Relaxed structures from a DFT study of S on As's site at the Ga core of the 90° Shockley partial in GaAs (F-43m)

They can include metastable forms and reference structures, such as a clean host or a free molecule. Learned potentials proposed many of the starting structures, and made any amorphous part.

The defect in the dipole's cell (As287Ga288S, charge -1), relaxed in r2SCAN:
576
Lattice="19.6274 -19.6999 0.0151 21.968 19.6999 -0.0305 0 0 16.0337" pbc="T T T"
Ga 22.715 -15.988 0.018
As 22.623 -13.533 0.008
Ga 17.994 -12.708 0.011
Ga 24.903 -12.669 0.005
As 10.979 -10.25 0.017
As 17.969 -10.247 0.011
As 24.881 -10.229 0.005
Ga 20.289 -9.429 0.011
As 20.329 -6.972 0.014
As 27.206 -6.98 0.009
Ga 29.514 -6.189 0.024
Ga 8.59 -6.122 0.015
Ga 15.705 -6.138 0.006
Ga 22.65 -6.145 0.014
As 15.833 -3.682 0.003
As 22.777 -3.688 0.018
As 29.563 -3.74 0.022
As 8.504 -3.647 0.037
Ga 3.811 -2.867 0.028
Ga 18.197 -2.866 0.014
Ga 25.107 -2.859 0.022
As 18.532 -0.422 0.017
Ga 1.125 0.426 0.006
Ga 20.863 0.418 0.016
As 35.44 2.818 -0.012
As 21.144 2.869 0.011
As 14.348 2.996 -0.002
Ga 16.635 3.749 0.009
Ga 23.481 3.7 0.016
As 30.6 6.108 0.011
As 16.706 6.183 0.007
As 23.585 6.159 0.007
Ga 19.002 6.991 0.002
Ga 25.918 6.968 0.011
Ga 32.936 6.955 -0.009
As 12.129 9.415 -0.008
As 19.023 9.438 -0.001
As 25.948 9.435 0.001
Ga 14.437 10.186 0.006
Ga 21.321 10.266 -0.006
Ga 28.273 10.254 0.006
As 14.418 12.614 0.025
As 21.284 12.721 -0.016
As 28.245 12.725 -0.006
Ga 23.586 13.545 -0.013
As 23.478 16.002 -0.026
Ga 31.88 -3.024 0.149
As 3.487 -0.413 0.077
Ga 7.926 0.411 0.075
Ga 30.594 3.618 0.052
Ga 13.866 0.615 0.271
As 32.444 -0.635 0.555
Ga 11.624 0.617 1.318
As 34.709 -0.622 1.736
Ga 12.177 -6.053 1.946
As 12.24 -3.569 1.862
As 10.958 2.937 1.902
Ga 8.703 7.023 1.95
As 16.977 -16.818 2.005
Ga 19.276 -15.982 2.015
As 19.168 -13.529 2.012
As 26.047 -13.506 1.988
Ga 14.467 -12.742 2.013
Ga 21.472 -12.707 2.012
As 14.467 -10.258 2.009
As 21.444 -10.253 2.011
As 28.305 -10.249 1.994
Ga 30.612 -9.485 2.008
Ga 9.813 -9.391 2.026
Ga 16.8 -9.429 2.017
Ga 23.747 -9.418 2.013
As 30.601 -7.062 2.023
As 16.843 -6.961 2.024
As 23.782 -6.968 2.016
As 9.825 -6.892 2.016
Ga 19.183 -6.148 2.02
Ga 26.09 -6.145 2.015
As 5.021 -3.677 2.033
As 19.314 -3.689 2.029
As 26.204 -3.693 2.024
Ga 35.125 -3.032 1.971
Ga 21.659 -2.855 2.022
Ga 28.526 -2.891 2.049
Ga 14.687 -2.806 1.984
As 21.992 -0.409 2.014
As 28.854 -0.44 2.029
Ga 17.488 0.412 2.039
Ga 24.373 0.414 1.997
Ga 39.286 0.428 1.961
As 4.229 2.879 2.006
As 17.712 2.868 2.011
As 24.648 2.868 2.007
Ga 34.148 3.575 1.991
Ga 20.02 3.697 2.015
Ga 27.03 3.651 2.028
Ga 6.483 3.753 1.965
Ga 13.207 3.825 1.974
As 27.092 6.13 2.008
As 34.104 6.08 1.987
As 13.267 6.241 2.005
As 20.127 6.153 2.007
Ga 29.44 6.934 2.033
Ga 15.575 6.986 2.012
Ga 22.438 6.983 2.01
As 15.581 9.418 2.019
As 22.472 9.443 2.001
As 29.462 9.428 2.008
Ga 17.87 10.243 2.002
Ga 24.786 10.266 2.003
As 17.833 12.689 1.993
As 24.759 12.73 1.995
Ga 20.116 13.526 1.988
Ga 27.075 13.56 2.004
As 20.01 15.979 1.971
Ga 22.286 16.819 1.976
As 21.984 19.278 1.972
Ga 32.907 -6.338 2.062
As 32.904 -3.935 2.13
Ga 7.332 -2.797 2.085
As 15.193 -0.395 2.061
Ga 4.642 0.439 2.083
As 31.721 2.797 2.087
As 7.015 -0.343 2.2
Ga 31.184 0.394 2.329
As 11.746 -0.362 3.64
Ga 11.187 -2.749 3.92
As 38.106 -0.428 3.911
Ga 35.707 0.396 3.854
Ga 9.852 3.815 3.932
As 9.845 6.242 3.945
As 20.434 -16.82 4.018
Ga 22.72 -15.982 4.028
As 15.671 -13.546 4.012
As 22.619 -13.534 4.017
Ga 17.991 -12.717 4.015
Ga 24.911 -12.71 4.009
As 10.979 -10.261 4.023
As 17.971 -10.257 4.015
As 24.875 -10.263 4.012
Ga 13.3 -9.389 4.005
Ga 20.29 -9.434 4.016
Ga 27.168 -9.446 4.004
As 20.334 -6.978 4.018
As 27.175 -7.013 4.019
As 13.321 -6.898 3.986
Ga 29.473 -6.24 4.025
Ga 15.678 -6.109 4.024
Ga 22.651 -6.143 4.019
Ga 8.668 -6.005 4.03
As 36.24 -3.766 4.01
As 22.781 -3.691 4.02
As 15.774 -3.642 4.035
As 8.697 -3.494 4.038
Ga 3.778 -2.879 4.023
Ga 25.106 -2.857 4.033
Ga 18.16 -2.85 4.025
As 3.442 -0.423 4.023
As 25.428 -0.415 4.027
Ga 1.125 0.426 3.997
Ga 20.857 0.416 4.032
As 35.405 2.846 3.982
As 14.28 2.872 3.961
As 21.153 2.868 4.012
As 7.569 3.003 3.992
Ga 16.579 3.684 4.008
Ga 23.495 3.693 4.014
Ga 37.735 3.691 3.973
As 16.681 6.137 4.013
As 23.597 6.159 4.007
Ga 32.934 6.939 4.001
Ga 12.137 7.029 4.006
Ga 18.982 6.961 4.009
Ga 25.93 6.979 4.007
As 19.01 9.413 4.003
As 12.13 9.452 4.01
As 25.969 9.453 4.001
Ga 14.442 10.202 4.032
Ga 21.308 10.249 4.004
Ga 28.3 10.291 4.007
As 21.27 12.705 3.994
As 28.305 12.78 3.999
Ga 16.685 13.488 4.003
Ga 23.569 13.53 3.994
As 23.454 15.985 3.983
Ga 18.852 16.82 3.969
As 29.521 -3.827 4.051
Ga 31.803 -3.021 4.107
As 18.505 -0.407 4.081
Ga 27.799 0.344 4.118
Ga 14.046 0.4 4.052
As 28.162 2.815 4.052
Ga 30.571 3.587 4.11
As 30.599 6.086 4.058
As 14.422 12.625 4.058
Ga 8.075 0.621 4.296
As 31.457 -0.682 4.428
Ga 10.311 0.608 5.334
As 34.86 -0.472 5.937
Ga 39.255 0.417 5.932
As 10.938 2.93 5.908
As 16.951 -16.825 6.012
Ga 19.258 -15.993 6.018
As 19.158 -13.537 6.022
As 26.045 -13.496 6.027
Ga 14.494 -12.711 6.016
Ga 21.464 -12.712 6.021
As 21.435 -10.258 6.022
As 14.478 -10.239 6.006
As 28.312 -10.246 6.005
Ga 30.613 -9.458 6.028
Ga 9.812 -9.398 6.028
Ga 16.809 -9.426 6.017
Ga 23.739 -9.426 6.014
As 16.849 -6.966 6.013
As 23.77 -6.977 6.024
As 30.605 -7.034 6.035
As 9.825 -6.903 6.029
Ga 19.185 -6.153 6.019
Ga 26.076 -6.154 6.023
Ga 12.171 -6.054 6.01
As 5 -3.702 6.013
As 19.311 -3.699 6.016
As 26.181 -3.712 6.039
As 12.224 -3.565 6.009
Ga 21.651 -2.866 6.018
Ga 35.089 -2.933 6.004
Ga 7.301 -2.809 6.017
Ga 28.466 -2.825 6.019
As 21.961 -0.419 6.024
Ga 24.287 0.421 6.014
As 4.229 2.883 6.014
As 17.692 2.862 6.017
As 24.624 2.872 6.023
Ga 13.231 3.721 5.974
Ga 20.014 3.682 6.013
Ga 26.992 3.688 6.029
Ga 34.204 3.665 6.024
Ga 6.49 3.766 6.019
As 20.123 6.143 6.012
As 34.144 6.138 6.004
As 13.257 6.168 5.993
As 27.074 6.156 6.019
Ga 8.709 7.02 5.965
Ga 15.557 6.961 6.018
Ga 22.438 6.97 6.01
Ga 29.421 6.957 6.038
As 15.576 9.4 6.032
As 22.469 9.43 6.005
As 29.456 9.441 6.017
Ga 17.869 10.224 6.007
Ga 24.784 10.252 6.004
As 17.838 12.669 5.998
As 24.75 12.713 5.995
Ga 20.114 13.529 5.995
Ga 27.064 13.541 5.994
As 20.008 15.987 5.98
Ga 22.285 16.827 5.986
As 21.985 19.287 5.97
Ga 32.903 -6.268 6.074
As 32.876 -3.846 6.12
Ga 14.637 -2.78 6.062
As 28.99 -0.462 6.073
As 6.75 -0.397 6.1
Ga 4.473 0.422 6.055
Ga 17.315 0.418 6.079
As 31.889 2.779 6.115
As 14.919 -0.331 6.202
Ga 32.563 0.375 6.269
As 10.195 -0.385 7.64
Ga 10.815 -2.773 7.916
Ga 27.657 0.359 7.9
Ga 35.955 0.389 7.903
Ga 9.871 3.785 7.925
As 20.426 -16.822 8.023
Ga 22.71 -15.985 8.021
As 15.674 -13.532 8.025
As 22.621 -13.531 8.024
Ga 17.993 -12.71 8.028
Ga 24.903 -12.67 8.017
As 10.971 -10.259 8.037
As 17.964 -10.25 8.027
As 24.879 -10.23 8.021
Ga 13.304 -9.422 8.014
Ga 20.284 -9.433 8.026
Ga 27.183 -9.423 8.009
As 20.316 -6.979 8.03
As 27.203 -6.983 8.023
As 13.348 -6.945 7.993
Ga 22.633 -6.153 8.027
Ga 29.506 -6.183 8.036
Ga 8.592 -6.118 8.033
Ga 15.698 -6.142 8.021
As 36.237 -3.791 7.991
As 8.503 -3.658 8.032
As 15.825 -3.686 8.017
As 22.743 -3.701 8.033
As 29.545 -3.742 8.027
Ga 3.807 -2.867 8.024
Ga 18.187 -2.871 8.026
Ga 25.057 -2.862 8.022
As 18.515 -0.427 8.027
As 25.312 -0.42 8.046
As 38.255 -0.436 7.982
Ga 1.115 0.422 8.035
Ga 20.84 0.417 8.016
As 28.128 2.817 8.026
As 35.439 2.823 8.009
As 7.628 2.887 7.999
As 21.138 2.866 8.023
As 14.357 3.002 8.011
Ga 16.643 3.749 8.022
Ga 23.476 3.696 8.023
Ga 37.743 3.708 8
As 30.588 6.072 8.031
As 9.841 6.215 7.962
As 16.712 6.183 8.023
As 23.583 6.156 8.021
Ga 32.919 6.941 8.008
Ga 12.14 6.993 7.992
Ga 19.007 6.988 8.017
Ga 25.914 6.972 8.024
As 12.134 9.42 8.001
As 19.025 9.435 8.015
As 25.945 9.436 8.015
Ga 14.433 10.212 8.035
Ga 21.322 10.261 8.009
Ga 28.272 10.253 8.021
As 21.282 12.717 7.999
As 28.246 12.721 8.006
Ga 16.69 13.471 7.998
Ga 23.582 13.541 7.999
As 23.476 15.997 7.988
Ga 18.855 16.799 7.991
As 3.454 -0.415 8.092
Ga 7.914 0.411 8.082
Ga 30.54 3.563 8.07
As 14.408 12.646 8.065
Ga 31.85 -3.01 8.173
Ga 13.886 0.621 8.29
As 32.364 -0.618 8.603
Ga 11.64 0.624 9.313
As 34.676 -0.601 9.734
As 12.238 -3.565 9.873
As 10.967 2.941 9.91
As 16.982 -16.816 10.023
Ga 19.28 -15.981 10.029
As 19.168 -13.53 10.029
As 26.046 -13.5 10.006
Ga 14.458 -12.751 10.029
Ga 21.471 -12.709 10.028
As 14.459 -10.266 10.025
As 21.439 -10.256 10.028
As 28.308 -10.251 10.008
Ga 30.619 -9.498 10.018
Ga 9.81 -9.391 10.045
Ga 16.793 -9.436 10.033
Ga 23.741 -9.425 10.027
As 30.607 -7.076 10.023
As 16.833 -6.968 10.04
As 23.768 -6.977 10.029
As 9.824 -6.889 10.036
Ga 19.171 -6.155 10.037
Ga 26.076 -6.161 10.023
Ga 12.176 -6.05 9.964
As 5.024 -3.675 10.033
As 19.291 -3.697 10.047
As 26.16 -3.711 10.023
Ga 35.1 -3.008 9.995
Ga 21.628 -2.863 10.038
Ga 28.468 -2.91 10.027
Ga 14.685 -2.81 10.002
As 28.691 -0.453 9.961
Ga 24.217 0.431 10.031
Ga 39.309 0.433 9.994
As 4.232 2.882 10.008
As 17.714 2.864 10.027
As 24.616 2.873 10.034
Ga 34.134 3.557 10.007
Ga 20.02 3.693 10.032
Ga 26.998 3.675 10.029
Ga 6.484 3.762 9.971
Ga 13.212 3.828 9.988
As 20.129 6.15 10.024
As 27.077 6.147 10.032
As 34.09 6.066 10.003
As 13.27 6.244 10.018
Ga 29.432 6.929 10.042
Ga 8.704 7.021 9.962
Ga 15.579 6.985 10.026
Ga 22.439 6.982 10.024
As 15.585 9.418 10.033
As 22.473 9.442 10.017
As 29.461 9.426 10.024
Ga 17.875 10.241 10.02
Ga 24.787 10.268 10.017
As 17.839 12.687 10.012
As 24.761 12.731 10.008
Ga 20.122 13.523 10.006
Ga 27.077 13.562 10.01
As 20.018 15.975 9.991
Ga 22.293 16.818 9.991
As 21.999 19.277 10.012
Ga 32.893 -6.29 10.107
Ga 7.335 -2.795 10.067
As 15.194 -0.399 10.087
As 21.887 -0.411 10.056
Ga 4.645 0.442 10.067
Ga 17.489 0.408 10.062
As 31.687 2.749 10.119
As 32.854 -3.864 10.197
As 7.016 -0.345 10.231
Ga 30.969 0.367 10.353
As 11.732 -0.345 11.654
Ga 35.713 0.404 11.843
Ga 11.205 -2.735 11.934
As 38.106 -0.428 11.921
Ga 9.849 3.799 11.938
As 20.44 -16.819 12.035
Ga 22.725 -15.988 12.03
As 15.671 -13.544 12.027
As 22.618 -13.539 12.034
Ga 17.991 -12.717 12.03
Ga 24.907 -12.711 12.022
As 10.976 -10.264 12.04
As 17.968 -10.258 12.032
As 24.866 -10.269 12.028
Ga 27.162 -9.468 12.018
Ga 13.299 -9.392 12.022
Ga 20.287 -9.438 12.032
As 20.326 -6.982 12.034
As 27.158 -7.039 12.028
As 13.32 -6.9 12.002
Ga 29.469 -6.324 12.026
Ga 22.642 -6.151 12.033
Ga 15.678 -6.112 12.044
Ga 8.668 -6 12.05
As 29.451 -3.915 12.014
As 36.24 -3.763 12.015
As 22.757 -3.698 12.035
As 8.702 -3.464 12.039
Ga 3.79 -2.877 12.02
Ga 25.075 -2.871 12.028
As 3.489 -0.419 12.041
As 25.325 -0.418 12.027
Ga 1.151 0.43 12.029
Ga 27.641 0.386 11.962
As 35.413 2.85 11.992
As 14.281 2.875 11.977
As 21.144 2.871 12.04
As 7.557 2.985 12.005
Ga 16.583 3.68 12.025
Ga 23.48 3.707 12.035
Ga 37.743 3.696 11.986
As 16.684 6.132 12.027
As 9.84 6.229 11.959
As 23.592 6.17 12.03
Ga 32.931 6.936 12.017
Ga 12.135 7.017 12.021
Ga 18.985 6.959 12.026
Ga 25.924 6.993 12.029
As 12.128 9.442 12.026
As 19.016 9.411 12.02
As 25.968 9.465 12.021
Ga 14.441 10.193 12.042
Ga 21.314 10.249 12.021
Ga 28.301 10.296 12.021
As 21.28 12.706 12.011
As 28.307 12.789 12.01
Ga 16.69 13.488 12.017
Ga 23.579 13.533 12.009
As 23.466 15.989 11.999
Ga 18.856 16.819 11.982
As 15.771 -3.646 12.056
Ga 18.155 -2.853 12.051
As 18.483 -0.408 12.12
Ga 14.041 0.406 12.071
Ga 20.823 0.421 12.086
As 28.137 2.822 12.053
Ga 30.563 3.591 12.122
As 30.59 6.087 12.073
As 14.426 12.62 12.067
Ga 31.669 -3.046 12.202
Ga 8.09 0.596 12.3
As 31.145 -0.642 12.686
Ga 10.317 0.595 13.38
As 28.884 -0.612 13.812
As 34.814 -0.472 13.895
Ga 39.254 0.421 13.941
As 10.929 2.924 13.923
As 16.957 -16.823 14.026
Ga 19.264 -15.991 14.034
As 19.158 -13.536 14.038
As 26.045 -13.488 14.043
Ga 14.5 -12.706 14.032
Ga 21.464 -12.716 14.038
As 21.432 -10.262 14.039
As 28.311 -10.252 14.022
As 14.482 -10.235 14.022
Ga 30.614 -9.473 14.047
Ga 9.813 -9.397 14.043
Ga 16.813 -9.424 14.035
Ga 23.734 -9.435 14.032
As 16.854 -6.964 14.032
As 23.76 -6.987 14.039
As 9.826 -6.898 14.046
Ga 19.19 -6.151 14.039
Ga 26.068 -6.189 14.037
Ga 12.175 -6.056 14.026
As 5 -3.67 14.032
As 19.318 -3.697 14.039
As 26.136 -3.745 14.041
As 12.229 -3.566 14.024
Ga 28.443 -3.015 14.01
Ga 7.32 -2.865 14.034
Ga 21.659 -2.863 14.046
Ga 35.082 -2.936 14
As 4.243 2.894 14.031
As 17.69 2.864 14.041
As 24.618 2.881 14.043
Ga 13.229 3.714 13.992
Ga 20.012 3.689 14.039
Ga 26.982 3.689 14.035
Ga 34.226 3.676 14.035
Ga 6.5 3.781 14.026
As 20.124 6.149 14.034
As 34.15 6.147 14.019
As 13.25 6.162 14.012
As 27.076 6.157 14.036
Ga 15.556 6.949 14.029
Ga 8.713 7.013 13.982
Ga 22.438 6.98 14.033
As 15.579 9.386 14.038
As 22.475 9.442 14.026
As 29.455 9.449 14.032
Ga 17.87 10.22 14.021
Ga 24.791 10.266 14.025
As 17.843 12.667 14.01
As 24.763 12.733 14.015
Ga 20.12 13.528 14.01
Ga 27.083 13.553 14.012
As 20.017 15.986 13.99
Ga 22.294 16.827 13.999
As 21.988 19.286 13.983
As 30.605 -7.048 14.054
Ga 32.905 -6.291 14.079
As 32.873 -3.864 14.128
Ga 14.643 -2.78 14.083
S 6.742 -0.401 14.144
As 21.977 -0.416 14.06
Ga 4.481 0.442 14.078
Ga 17.307 0.421 14.114
Ga 24.304 0.432 14.055
As 31.904 2.809 14.126
Ga 29.42 6.967 14.052
As 14.91 -0.33 14.224
Ga 32.555 0.409 14.356
As 10.184 -0.404 15.653
Ga 10.828 -2.795 15.937
Ga 35.918 0.371 15.898
Ga 9.868 3.77 15.946
As 20.43 -16.819 16.04
As 15.676 -13.533 16.041
Ga 13.312 -9.416 16.031
Ga 27.185 -9.424 16.027
As 13.354 -6.941 16.01
As 36.242 -3.793 15.985
As 25.514 -0.418 15.992
As 38.232 -0.436 15.975
Ga 27.92 0.402 15.999
As 7.615 2.873 16.002
As 28.19 2.853 16.013
Ga 37.744 3.705 16.014
As 9.834 6.204 15.982
Ga 12.134 6.986 16.014
Ga 16.69 13.466 16.006
Ga 18.857 16.8 15.994
